Relaxed crystal structures

Al4C2SeS (P21), relaxed in r2SCAN:
{"group": "P2_1", "cell": {"a": 7.184, "b": 5.801, "c": 6.074, "beta": 89.99}, "sites": [["C", "2a", 0.129, -0.0008, 0.0682], ["C", "2a", 0.3767, 0, 0.5736], ["S", "2a", 0.6228, 0.9974, 0.083], ["Se", "2a", 0.8742, 1.0022, 0.5833], ["Al", "2a", 0.0879, 0.332, 0.0433], ["Al", "2a", 0.4178, 0.3324, 0.5594], ["Al", "2a", 0.6613, 0.4118, 0.1201], ["Al", "2a", 0.8305, 0.4283, 0.6219]]}
